Relaxed structures from a DFT study of N on Al's site in AlN (P63mc)

They can include metastable forms and reference structures, such as a clean host or a free molecule. Learned potentials proposed many of the starting structures, and made any amorphous part.

A periodic cell (Al149N151, charge +2), relaxed in r2SCAN:
300
Lattice="15.5355 0 0 -7.7677 13.4541 0 0 0 14.9367" pbc="T T T"
Al 0.018 1.805 0.002
Al 3.106 1.793 -0.001
Al 6.195 1.805 0.002
Al 9.278 1.753 0.027
Al 12.47 1.753 0.027
Al 1.552 4.485 -0.001
Al 4.661 4.485 -0.001
Al 10.874 4.474 0.007
Al -3.109 7.176 0.001
Al 3.106 7.154 0.002
Al 9.322 7.176 0.001
Al -4.661 9.865 0.001
Al -1.545 9.872 0.007
Al 1.609 9.85 0.027
Al 4.604 9.85 0.027
Al 7.758 9.872 0.007
Al 0.014 12.614 0.027
N 3.106 12.557 0.013
Al 6.199 12.614 0.027
N 3.106 12.557 1.584
N 0 1.794 1.898
N 3.106 1.793 1.898
N 6.213 1.794 1.898
N 9.314 1.789 1.895
N 12.435 1.789 1.895
N -1.556 4.482 1.894
N 1.552 4.485 1.898
N 4.661 4.485 1.898
N 7.769 4.482 1.894
N 10.874 4.48 1.9
N -3.108 7.176 1.899
N 0.001 7.179 1.894
N 3.106 7.175 1.898
N 6.212 7.179 1.894
N 9.321 7.176 1.899
N -4.661 9.866 1.899
N -1.55 9.869 1.9
N 1.561 9.863 1.895
N 4.652 9.863 1.895
N 7.763 9.869 1.9
N -6.218 12.557 1.894
N -3.104 12.557 1.894
N 0 12.566 1.895
N 6.212 12.566 1.895
Al 10.874 0.933 2.435
Al 1.521 11.642 2.435
Al 4.692 11.642 2.435
Al 1.557 0.897 2.493
Al 4.656 0.897 2.493
Al 7.751 0.906 2.506
Al 13.997 0.906 2.506
Al 0.002 3.591 2.493
Al 3.106 3.588 2.491
Al 6.211 3.591 2.493
Al 9.318 3.599 2.494
Al 12.43 3.599 2.494
Al -1.555 6.279 2.488
Al 1.551 6.275 2.493
Al 4.662 6.275 2.493
Al 7.768 6.279 2.488
Al 10.874 6.281 2.492
Al -3.11 8.968 2.492
Al -0.009 8.962 2.494
Al 3.106 8.951 2.506
Al 6.222 8.962 2.494
Al 9.323 8.968 2.492
Al -4.661 11.66 2.488
Al -1.565 11.657 2.494
Al 7.778 11.657 2.494
N 10.874 0.87 4.326
N 1.577 11.674 4.326
N 4.636 11.674 4.326
N 1.552 0.896 4.39
N 4.661 0.896 4.39
N 7.766 0.898 4.388
N 13.983 0.898 4.388
N -0.002 3.587 4.39
N 3.106 3.588 4.39
N 6.215 3.587 4.39
N 9.323 3.582 4.386
N 12.426 3.582 4.386
N -1.553 6.278 4.388
N 1.553 6.28 4.39
N 4.66 6.28 4.39
N 7.766 6.278 4.388
N 10.874 6.277 4.39
N -3.106 8.971 4.39
N 0.003 8.974 4.386
N 3.106 8.968 4.388
N 6.209 8.974 4.386
N 9.319 8.971 4.39
N -4.661 11.662 4.388
N -1.548 11.661 4.386
N 7.761 11.661 4.386
Al 0.004 1.797 4.986
Al 3.106 1.794 4.982
Al 6.209 1.797 4.986
Al 9.32 1.79 4.967
Al 12.428 1.79 4.967
Al -1.554 4.485 4.983
Al 1.553 4.485 4.982
Al 4.66 4.485 4.982
Al 7.767 4.485 4.983
Al 10.874 4.486 4.983
Al -3.107 7.175 4.982
Al -0.001 7.175 4.983
Al 3.106 7.17 4.986
Al 6.213 7.175 4.983
Al 9.32 7.175 4.982
Al -4.661 9.867 4.982
Al -1.555 9.866 4.983
Al 1.556 9.868 4.967
Al 4.657 9.868 4.967
Al 7.768 9.866 4.983
Al -6.214 12.558 4.983
Al -3.108 12.558 4.983
Al 0.003 12.559 4.967
Al 3.106 12.557 4.98
Al 6.21 12.559 4.967
N -0.004 1.792 6.885
N 3.106 1.793 6.881
N 6.217 1.792 6.885
N 9.326 1.789 6.867
N 12.422 1.789 6.867
N -1.557 4.483 6.882
N 1.552 4.485 6.881
N 4.661 4.485 6.881
N 7.769 4.483 6.882
N 10.874 4.482 6.882
N -3.107 7.175 6.881
N -0.001 7.178 6.882
N 3.106 7.18 6.885
N 6.214 7.178 6.882
N 9.32 7.175 6.881
N -4.661 9.867 6.881
N -1.552 9.868 6.882
N 1.554 9.874 6.867
N 4.659 9.874 6.867
N 7.765 9.868 6.882
N -6.217 12.556 6.882
N -3.105 12.556 6.882
N 0.006 12.555 6.867
N 3.106 12.557 6.872
N 6.207 12.555 6.867
Al 1.554 0.896 7.471
Al 4.659 0.896 7.471
Al 7.77 0.895 7.466
Al 10.874 0.902 7.465
Al 13.978 0.895 7.466
Al -0.001 3.589 7.471
Al 3.106 3.588 7.47
Al 6.214 3.589 7.471
Al 9.321 3.586 7.469
Al 12.427 3.586 7.469
Al -1.555 6.279 7.472
Al 1.552 6.279 7.471
Al 4.661 6.279 7.471
Al 7.768 6.279 7.472
Al 10.874 6.279 7.47
Al -3.108 8.969 7.47
Al 0.001 8.971 7.469
Al 3.106 8.973 7.466
Al 6.212 8.971 7.469
Al 9.321 8.969 7.47
Al -4.661 11.66 7.472
Al -1.552 11.661 7.469
Al 1.549 11.658 7.465
Al 4.664 11.658 7.465
Al 7.765 11.661 7.469
N 1.552 0.896 9.373
N 4.661 0.896 9.373
N 7.774 0.893 9.378
N 10.874 0.9 9.365
N 13.975 0.893 9.378
N -0.002 3.588 9.373
N 3.106 3.588 9.37
N 6.215 3.588 9.373
N 9.321 3.58 9.376
N 12.427 3.58 9.376
N -1.553 6.278 9.375
N 1.552 6.28 9.373
N 4.661 6.28 9.373
N 7.766 6.278 9.375
N 10.874 6.277 9.372
N -3.106 8.971 9.372
N 0.006 8.974 9.376
N 3.106 8.977 9.378
N 6.207 8.974 9.376
N 9.319 8.971 9.372
N -4.661 11.661 9.375
N -1.547 11.664 9.376
N 1.55 11.659 9.365
N 4.662 11.659 9.365
N 7.76 11.664 9.376
Al 3.106 12.557 9.906
Al 0.001 1.795 9.954
Al 3.106 1.795 9.956
Al 6.212 1.795 9.954
Al 9.323 1.792 9.961
Al 12.425 1.792 9.961
Al -1.555 4.484 9.96
Al 1.553 4.484 9.956
Al 4.659 4.485 9.956
Al 7.767 4.484 9.96
Al 10.874 4.485 9.958
Al -3.108 7.176 9.958
Al -0.001 7.176 9.96
Al 3.106 7.174 9.954
Al 6.213 7.176 9.96
Al 9.321 7.176 9.958
Al -4.661 9.866 9.958
Al -1.555 9.866 9.958
Al 1.553 9.87 9.961
Al 4.66 9.87 9.961
Al 7.768 9.866 9.958
Al -6.215 12.557 9.96
Al -3.107 12.557 9.96
Al 0.002 12.556 9.961
Al 6.211 12.556 9.961
N 3.106 12.557 11.8
N -0.005 1.792 11.857
N 3.106 1.793 11.858
N 6.218 1.792 11.857
N 9.339 1.773 11.888
N 12.409 1.773 11.888
N -1.562 4.479 11.866
N 1.552 4.486 11.858
N 4.661 4.486 11.858
N 7.775 4.479 11.866
N 10.874 4.48 11.862
N -3.108 7.176 11.861
N 0.001 7.185 11.866
N 3.106 7.18 11.857
N 6.212 7.185 11.866
N 9.321 7.176 11.861
N -4.661 9.866 11.861
N -1.55 9.869 11.862
N 1.562 9.893 11.888
N 4.651 9.893 11.888
N 7.762 9.869 11.862
N -6.224 12.554 11.866
N -3.098 12.554 11.866
N 0.027 12.552 11.888
N 6.186 12.552 11.888
Al 10.874 0.841 12.411
Al 1.554 0.897 12.444
Al 4.659 0.897 12.444
Al 7.76 0.901 12.444
Al 13.989 0.901 12.444
Al 0 3.589 12.444
Al 3.106 3.588 12.445
Al 6.213 3.589 12.444
Al 9.328 3.582 12.446
Al 12.42 3.582 12.446
Al -1.556 6.28 12.445
Al 1.552 6.277 12.444
Al 4.66 6.277 12.444
Al 7.769 6.28 12.445
Al 10.874 6.278 12.445
Al -3.107 8.97 12.445
Al 0.001 8.979 12.446
Al 3.106 8.961 12.444
Al 6.212 8.979 12.446
Al 9.32 8.97 12.445
Al -4.661 11.658 12.445
Al -1.545 11.657 12.446
Al 1.602 11.689 12.411
Al 4.611 11.689 12.411
Al 7.758 11.657 12.446
N 1.551 0.894 14.345
N 4.662 0.894 14.345
N 7.756 0.903 14.343
N 13.992 0.903 14.343
N -0.004 3.588 14.345
N 3.106 3.588 14.347
N 6.217 3.588 14.345
N -1.554 6.279 14.347
N 1.551 6.281 14.345
N 4.661 6.281 14.345
N 7.767 6.279 14.347
N 10.874 6.267 14.349
N -3.097 8.976 14.349
N 3.106 8.957 14.343
N 9.31 8.976 14.349
N -4.661 11.661 14.347
N 10.874 0.586 14.435
N 9.344 3.531 14.352
N 12.404 3.531 14.352
N 0.037 9.019 14.352
N 6.176 9.019 14.352
N -1.493 11.669 14.352
N 7.706 11.669 14.352
N 1.822 11.816 14.435
N 4.391 11.816 14.435
Al -1.557 4.476 14.934
Al 7.77 4.476 14.934
Al 0.005 7.183 14.934
Al 6.208 7.183 14.934
Al -6.224 12.559 14.934
Al -3.099 12.559 14.934

A periodic cell (Al149N151, charge +1, net moment 1 μB), relaxed in r2SCAN:
300
Lattice="15.5355 0 0 -7.7677 13.4541 0 0 0 14.9367" pbc="T T T"
Al 9.306 1.716 0.033
Al 0.04 1.818 0.011
Al 3.118 1.799 0.001
Al 12.509 1.79 0.045
Al -1.552 4.478 0.003
Al 1.563 4.493 0.001
Al 4.667 4.489 0
Al 7.776 4.467 -0.001
Al 10.876 4.468 0.011
Al -3.117 7.167 0
Al 6.202 7.193 -0.001
Al 9.316 7.173 0.004
Al -4.674 9.863 0
Al 4.585 9.893 0.033
Al 7.753 9.877 0.011
Al -6.22 12.563 0.003
Al 6.25 12.631 0.045
N 3.36 12.704 0.119
N 3.223 12.625 1.615
N 0.021 1.807 1.908
N 3.117 1.8 1.901
N 6.221 1.796 1.897
N 9.333 1.784 1.905
N 12.469 1.815 1.917
N -1.545 4.49 1.902
N 1.563 4.492 1.901
N 4.668 4.49 1.9
N 7.776 4.482 1.897
N 10.881 4.481 1.907
N -3.108 7.174 1.9
N 0.002 7.176 1.898
N 3.112 7.182 1.897
N 6.215 7.185 1.897
N 9.321 7.176 1.902
N -4.664 9.868 1.9
N -1.554 9.867 1.89
N 1.562 9.862 1.878
N 4.657 9.883 1.905
N 7.767 9.875 1.907
N -6.206 12.564 1.902
N -3.107 12.56 1.898
N 0 12.568 1.878
N 6.252 12.583 1.917
Al 1.555 11.662 2.363
Al 1.571 0.903 2.499
Al 4.666 0.899 2.49
Al 7.763 0.896 2.491
Al 14.019 0.919 2.522
Al 10.909 0.952 2.457
Al 0.013 3.601 2.499
Al 3.115 3.593 2.492
Al 6.218 3.59 2.491
Al 9.325 3.594 2.494
Al 12.443 3.612 2.507
Al -1.551 6.285 2.492
Al 1.557 6.284 2.49
Al 4.663 6.282 2.491
Al 7.768 6.28 2.489
Al 10.875 6.281 2.494
Al -3.108 8.97 2.486
Al -0.003 8.971 2.478
Al 3.103 8.968 2.491
Al 6.22 8.971 2.494
Al 9.323 8.969 2.494
Al -4.655 11.66 2.492
Al -1.554 11.658 2.478
Al 4.725 11.664 2.457
Al 7.795 11.662 2.507
N 10.889 0.884 4.345
N 1.594 11.684 4.289
N 4.656 11.68 4.345
N 1.56 0.9 4.397
N 4.667 0.899 4.389
N 7.774 0.901 4.381
N 13.995 0.905 4.405
N 0.005 3.593 4.397
N 3.112 3.592 4.392
N 6.219 3.59 4.39
N 9.327 3.585 4.389
N 12.432 3.591 4.399
N -1.552 6.282 4.391
N 1.558 6.284 4.389
N 4.664 6.283 4.39
N 7.767 6.279 4.39
N 10.874 6.278 4.393
N -3.107 8.97 4.386
N 0.006 8.978 4.376
N 3.113 8.974 4.381
N 6.214 8.977 4.389
N 9.32 8.971 4.393
N -4.658 11.662 4.391
N -1.544 11.662 4.376
N 7.771 11.663 4.399
Al 1.561 9.882 4.943
Al 0.017 12.558 4.943
Al 0.013 1.803 4.995
Al 3.115 1.798 4.983
Al 6.218 1.796 4.98
Al 9.327 1.791 4.968
Al 12.437 1.797 4.982
Al -1.548 4.491 4.99
Al 1.56 4.491 4.983
Al 4.666 4.488 4.982
Al 7.771 4.485 4.984
Al 10.876 4.487 4.989
Al -3.107 7.178 4.981
Al 0.004 7.182 4.975
Al 3.11 7.179 4.98
Al 6.215 7.179 4.984
Al 9.321 7.176 4.984
Al -4.659 9.867 4.981
Al -1.552 9.868 4.969
Al 4.661 9.874 4.968
Al 7.77 9.868 4.989
Al -6.207 12.56 4.99
Al -3.101 12.559 4.975
Al 3.114 12.562 4.973
Al 6.22 12.565 4.982
N 1.554 9.877 6.85
N 0.009 12.554 6.85
N 0 1.795 6.892
N 3.11 1.796 6.882
N 6.22 1.793 6.879
N 9.33 1.79 6.868
N 12.425 1.79 6.88
N -1.555 4.483 6.888
N 1.556 4.487 6.882
N 4.664 4.488 6.882
N 7.772 4.484 6.885
N 10.874 4.481 6.888
N -3.109 7.174 6.88
N 0 7.177 6.874
N 3.109 7.182 6.879
N 6.215 7.181 6.885
N 9.319 7.175 6.884
N -4.664 9.866 6.88
N -1.556 9.866 6.868
N 4.661 9.878 6.868
N 7.764 9.869 6.888
N -6.217 12.558 6.888
N -3.107 12.558 6.874
N 3.107 12.558 6.867
N 6.208 12.558 6.88
Al 1.557 0.899 7.475
Al 4.664 0.897 7.468
Al 7.773 0.893 7.46
Al 10.875 0.896 7.473
Al 13.981 0.897 7.478
Al 0.003 3.592 7.475
Al 3.11 3.59 7.471
Al 6.216 3.588 7.472
Al 9.322 3.582 7.476
Al 12.428 3.585 7.477
Al -1.555 6.28 7.47
Al 1.554 6.283 7.468
Al 4.661 6.282 7.472
Al 7.767 6.279 7.476
Al 10.873 6.278 7.473
Al -3.109 8.969 7.466
Al -0.001 8.973 7.453
Al 3.106 8.978 7.46
Al 6.209 8.974 7.476
Al 9.319 8.969 7.473
Al -4.66 11.66 7.47
Al -1.552 11.659 7.453
Al 1.55 11.659 7.459
Al 4.659 11.662 7.473
Al 7.765 11.662 7.477
N 1.553 0.897 9.375
N 4.661 0.896 9.367
N 7.773 0.895 9.366
N 10.872 0.888 9.375
N 13.975 0.894 9.386
N -0.001 3.588 9.375
N 3.108 3.589 9.371
N 6.215 3.587 9.373
N 9.32 3.573 9.383
N 12.425 3.575 9.383
N -1.559 6.273 9.37
N 1.552 6.281 9.367
N 4.66 6.281 9.373
N 7.763 6.277 9.379
N 10.869 6.272 9.374
N -3.115 8.966 9.366
N -0.007 8.966 9.353
N 3.107 8.976 9.366
N 6.2 8.977 9.383
N 9.312 8.969 9.374
N -4.669 11.659 9.37
N -1.561 11.657 9.353
N 1.542 11.654 9.354
N 4.651 11.664 9.375
N 7.754 11.665 9.383
Al -1.56 9.864 9.949
Al 1.542 9.859 9.948
Al 3.086 12.546 9.946
Al -0.013 12.552 9.948
Al 0.001 1.795 9.96
Al 3.109 1.795 9.958
Al 6.215 1.791 9.955
Al 9.324 1.781 9.974
Al 12.42 1.785 9.975
Al -1.556 4.481 9.961
Al 1.555 4.487 9.958
Al 4.661 4.486 9.96
Al 7.768 4.481 9.966
Al 10.872 4.48 9.965
Al -3.112 7.173 9.958
Al -0.005 7.173 9.952
Al 3.104 7.179 9.955
Al 6.21 7.179 9.966
Al 9.318 7.174 9.963
Al -4.667 9.865 9.958
Al 4.65 9.876 9.974
Al 7.761 9.867 9.965
Al -6.22 12.558 9.961
Al -3.112 12.555 9.952
Al 6.201 12.556 9.975
N 1.536 9.848 11.838
N -1.567 9.86 11.85
N 3.063 12.533 11.846
N -0.025 12.553 11.838
N -0.001 1.794 11.861
N 3.107 1.796 11.858
N 6.217 1.791 11.857
N 9.344 1.759 11.903
N 12.407 1.765 11.897
N -1.563 4.47 11.865
N 1.555 4.485 11.858
N 4.664 4.488 11.861
N 7.776 4.475 11.872
N 10.871 4.472 11.868
N -3.116 7.167 11.859
N -0.01 7.164 11.852
N 3.105 7.181 11.857
N 6.209 7.189 11.872
N 9.316 7.173 11.864
N -4.673 9.864 11.859
N 4.641 9.904 11.903
N 7.754 9.871 11.868
N -6.232 12.558 11.865
N -3.123 12.555 11.852
N 6.178 12.555 11.897
Al 1.557 0.899 12.447
Al 4.659 0.893 12.443
Al 7.757 0.878 12.445
Al 0.003 3.591 12.447
Al 3.109 3.59 12.447
Al 6.214 3.584 12.448
Al -1.563 6.27 12.444
Al 1.549 6.28 12.443
Al 4.656 6.282 12.448
Al 10.868 6.271 12.449
Al -3.119 8.963 12.444
Al -0.017 8.959 12.441
Al 3.084 8.972 12.445
Al 9.311 8.968 12.449
Al -4.673 11.658 12.444
Al -1.572 11.652 12.441
Al 10.878 0.819 12.458
Al 13.992 0.904 12.458
Al 9.328 3.567 12.458
Al 12.42 3.575 12.452
Al 7.764 6.277 12.451
Al 6.198 8.987 12.458
Al 1.511 11.636 12.453
Al 4.594 11.703 12.458
Al 7.752 11.661 12.452
N 1.564 0.9 14.349
N 4.662 0.896 14.344
N 7.765 0.88 14.344
N 0.007 3.597 14.349
N 3.113 3.592 14.348
N 6.22 3.583 14.348
N -1.569 6.261 14.346
N 1.552 6.282 14.344
N 4.659 6.287 14.348
N -0.03 8.936 14.339
N -3.127 8.959 14.345
N 3.09 8.977 14.344
N 1.391 11.567 14.293
N -4.684 11.657 14.346
N -1.598 11.652 14.339
N 14.026 0.923 14.358
N 9.349 3.515 14.363
N 12.418 3.55 14.356
N 7.761 6.275 14.353
N 10.863 6.259 14.352
N 6.164 9.031 14.363
N 9.298 8.97 14.352
N 7.729 11.672 14.356
N 10.989 0.642 14.489
N 4.496 11.888 14.489
Al 6.212 1.79 14.935
Al -0.013 7.159 14.934
Al 3.102 7.177 14.935
Al 1.519 9.848 14.914
Al -1.57 9.858 14.924
Al -0.034 12.537 14.914
Al -3.129 12.556 14.934

A periodic cell (Al149N151), relaxed in r2SCAN:
300
Lattice="15.5355 0 0 -7.7677 13.4541 0 0 0 14.9367" pbc="T T T"
Al 9.314 1.691 0.03
Al 0.03 1.812 0.006
Al 3.114 1.798 0.001
Al 12.487 1.75 0.047
Al -1.558 4.469 0.003
Al 1.56 4.49 0.001
Al 4.666 4.489 0
Al 7.777 4.462 -0.001
Al 10.878 4.456 0.01
Al -3.119 7.163 -0.001
Al 6.198 7.196 -0.001
Al 9.313 7.171 0.004
Al -4.678 9.864 -0.001
Al 4.567 9.913 0.03
Al 7.743 9.885 0.01
Al -6.231 12.563 0.003
Al 6.205 12.631 0.047
N 3.892 13.011 0.31
N 3.253 12.643 1.653
N 0.018 1.805 1.908
N 3.115 1.8 1.902
N 6.217 1.797 1.899
N 9.335 1.778 1.91
N 12.466 1.825 1.93
N -1.545 4.491 1.905
N 1.562 4.49 1.902
N 4.667 4.489 1.901
N 7.774 4.481 1.899
N 10.879 4.482 1.909
N -3.11 7.172 1.901
N 0 7.171 1.9
N 3.111 7.178 1.899
N 6.213 7.184 1.899
N 9.319 7.175 1.903
N -4.666 9.866 1.901
N -1.558 9.865 1.888
N 1.558 9.85 1.872
N 4.653 9.887 1.91
N 7.766 9.873 1.909
N -6.205 12.563 1.905
N -3.112 12.561 1.9
N -0.013 12.571 1.872
N 6.259 12.576 1.93
Al 1.575 11.674 2.277
Al 1.567 0.902 2.497
Al 4.665 0.898 2.489
Al 7.764 0.891 2.483
Al 10.914 0.949 2.484
Al 14.011 0.915 2.518
Al 0.01 3.598 2.497
Al 3.114 3.593 2.492
Al 6.217 3.588 2.49
Al 9.324 3.587 2.489
Al 12.442 3.611 2.506
Al -1.552 6.284 2.491
Al 1.556 6.283 2.489
Al 4.661 6.282 2.49
Al 7.766 6.278 2.488
Al 10.873 6.279 2.492
Al -3.109 8.969 2.483
Al -0.001 8.973 2.47
Al 3.099 8.97 2.483
Al 6.214 8.974 2.489
Al 9.32 8.969 2.492
Al -4.656 11.66 2.491
Al -1.551 11.659 2.47
Al 4.725 11.669 2.485
Al 7.794 11.662 2.506
N 1.602 11.689 4.256
N 1.56 0.9 4.397
N 4.666 0.899 4.389
N 7.773 0.903 4.378
N 10.889 0.893 4.368
N 13.995 0.905 4.407
N 0.005 3.593 4.397
N 3.112 3.591 4.392
N 6.218 3.59 4.391
N 9.326 3.587 4.389
N 12.432 3.595 4.403
N -1.552 6.283 4.392
N 1.557 6.283 4.389
N 4.663 6.282 4.391
N 7.767 6.279 4.39
N 10.873 6.279 4.394
N -3.108 8.97 4.385
N 0.005 8.978 4.372
N 3.114 8.972 4.378
N 6.215 8.975 4.389
N 9.32 8.969 4.394
N -4.657 11.661 4.392
N -1.544 11.662 4.372
N 4.664 11.675 4.368
N 7.775 11.661 4.403
Al 1.563 9.892 4.923
Al 0.026 12.554 4.923
Al 0.012 1.802 4.993
Al 3.115 1.797 4.982
Al 6.219 1.794 4.977
Al 9.325 1.793 4.97
Al 12.439 1.8 4.984
Al -1.548 4.492 4.988
Al 1.559 4.491 4.982
Al 4.665 4.488 4.981
Al 7.771 4.485 4.982
Al 10.875 4.487 4.987
Al -3.107 7.178 4.98
Al 0.004 7.185 4.972
Al 3.109 7.181 4.977
Al 6.215 7.179 4.982
Al 9.32 7.176 4.983
Al -4.659 9.866 4.98
Al -1.551 9.869 4.964
Al 4.661 9.871 4.97
Al 7.77 9.867 4.987
Al -6.206 12.56 4.988
Al -3.098 12.557 4.972
Al 3.111 12.56 4.966
Al 6.224 12.565 4.985
N 1.555 9.879 6.837
N 0.01 12.553 6.837
N 0.002 1.796 6.891
N 3.11 1.796 6.881
N 6.219 1.793 6.877
N 9.327 1.792 6.869
N 12.427 1.792 6.882
N -1.554 4.485 6.887
N 1.556 4.488 6.881
N 4.664 4.488 6.882
N 7.771 4.484 6.884
N 10.873 4.483 6.888
N -3.11 7.175 6.88
N 0 7.178 6.872
N 3.108 7.182 6.877
N 6.215 7.18 6.884
N 9.319 7.175 6.885
N -4.664 9.866 6.88
N -1.556 9.866 6.864
N 4.661 9.874 6.869
N 7.764 9.867 6.888
N -6.215 12.558 6.887
N -3.106 12.557 6.872
N 3.106 12.557 6.862
N 6.212 12.559 6.882
Al 0.002 8.976 7.449
Al -1.547 11.66 7.449
Al 1.558 0.898 7.474
Al 4.664 0.896 7.466
Al 7.774 0.89 7.456
Al 10.874 0.895 7.469
Al 13.982 0.898 7.477
Al 0.002 3.592 7.474
Al 3.11 3.59 7.471
Al 6.216 3.587 7.472
Al 9.321 3.582 7.477
Al 12.428 3.586 7.477
Al -1.554 6.282 7.469
Al 1.553 6.284 7.466
Al 4.66 6.282 7.472
Al 7.766 6.278 7.477
Al 10.873 6.278 7.475
Al -3.108 8.97 7.466
Al 3.103 8.98 7.456
Al 6.208 8.974 7.477
Al 9.319 8.969 7.475
Al -4.659 11.66 7.469
Al 1.55 11.659 7.455
Al 4.658 11.662 7.469
Al 7.765 11.662 7.477
N -0.006 8.967 9.349
N -1.559 11.658 9.349
N 1.541 11.654 9.346
N 1.554 0.897 9.372
N 4.661 0.896 9.365
N 7.772 0.893 9.361
N 10.871 0.888 9.368
N 13.977 0.895 9.38
N -0.001 3.589 9.372
N 3.108 3.589 9.37
N 6.215 3.586 9.373
N 9.32 3.574 9.382
N 12.424 3.577 9.379
N -1.56 6.274 9.369
N 1.552 6.281 9.365
N 4.659 6.281 9.373
N 7.762 6.276 9.38
N 10.868 6.272 9.375
N -3.115 8.966 9.366
N 3.105 8.976 9.361
N 6.201 8.976 9.382
N 9.311 8.968 9.375
N -4.669 11.659 9.369
N 4.65 11.663 9.368
N 7.756 11.663 9.379
Al -1.558 9.865 9.95
Al 0 1.795 9.958
Al 3.109 1.794 9.958
Al 6.216 1.789 9.956
Al 9.324 1.778 9.974
Al 12.418 1.783 9.973
Al -1.558 4.48 9.963
Al 1.554 4.487 9.958
Al 4.661 4.486 9.96
Al 7.768 4.479 9.968
Al 10.872 4.478 9.969
Al -3.112 7.173 9.96
Al -0.005 7.176 9.953
Al 3.103 7.181 9.956
Al 6.209 7.18 9.968
Al 9.317 7.174 9.966
Al -4.667 9.865 9.96
Al 1.542 9.865 9.956
Al 4.648 9.878 9.974
Al 7.759 9.869 9.969
Al -0.008 12.55 9.956
Al 3.084 12.545 9.95
Al -6.221 12.557 9.963
Al -3.11 12.554 9.953
Al 6.199 12.555 9.973
N -0.012 7.163 11.85
N 1.537 9.848 11.839
N -1.568 9.859 11.849
N 3.06 12.531 11.838
N -3.125 12.555 11.85
N -0.025 12.553 11.839
N 0.001 1.796 11.855
N 3.107 1.795 11.857
N 6.215 1.791 11.856
N 9.34 1.761 11.896
N 12.407 1.765 11.883
N -1.564 4.469 11.864
N 1.554 4.485 11.857
N 4.663 4.487 11.861
N 7.775 4.475 11.873
N 10.871 4.47 11.87
N -3.118 7.166 11.86
N 3.104 7.179 11.856
N 6.208 7.189 11.873
N 9.315 7.173 11.866
N -4.675 9.863 11.86
N 4.64 9.901 11.896
N 7.752 9.872 11.87
N -6.234 12.557 11.864
N 6.178 12.555 11.883
Al 1.554 0.899 12.448
Al 4.658 0.892 12.444
Al 0.001 3.589 12.448
Al 3.108 3.589 12.448
Al -1.563 6.268 12.447
Al 1.547 6.281 12.444
Al -3.119 8.963 12.446
Al -0.015 8.961 12.447
Al -4.675 11.659 12.447
Al -1.569 11.653 12.447
Al 10.876 0.813 12.467
Al 7.759 0.875 12.45
Al 13.99 0.903 12.453
Al 6.213 3.581 12.45
Al 9.327 3.561 12.463
Al 12.421 3.566 12.461
Al 4.654 6.282 12.45
Al 7.762 6.276 12.454
Al 10.867 6.268 12.453
Al 3.082 8.974 12.45
Al 6.193 8.989 12.463
Al 9.307 8.969 12.453
Al 1.513 11.638 12.511
Al 4.588 11.704 12.467
Al 7.744 11.666 12.461
N 1.564 0.901 14.349
N 4.655 0.897 14.345
N 7.752 0.88 14.345
N 14.032 0.927 14.341
N 0.008 3.596 14.349
N 3.112 3.591 14.348
N 6.216 3.583 14.349
N -1.573 6.253 14.347
N 1.55 6.276 14.345
N 4.656 6.284 14.349
N -0.043 8.916 14.34
N -3.134 8.955 14.346
N 3.084 8.965 14.345
N 1.379 11.56 14.317
N -4.693 11.657 14.347
N -1.622 11.651 14.34
N 10.955 0.708 14.44
N 9.343 3.511 14.366
N 12.424 3.544 14.362
N 7.757 6.273 14.355
N 10.86 6.255 14.354
N 6.157 9.028 14.366
N 9.293 8.97 14.354
N 7.727 11.679 14.362
N 4.536 11.825 14.44
Al 6.211 1.786 14.935
Al -0.017 7.153 14.935
Al 3.097 7.178 14.935
Al -1.569 9.858 14.919
Al 1.506 9.866 14.897
Al -0.025 12.518 14.897
Al -3.136 12.555 14.935
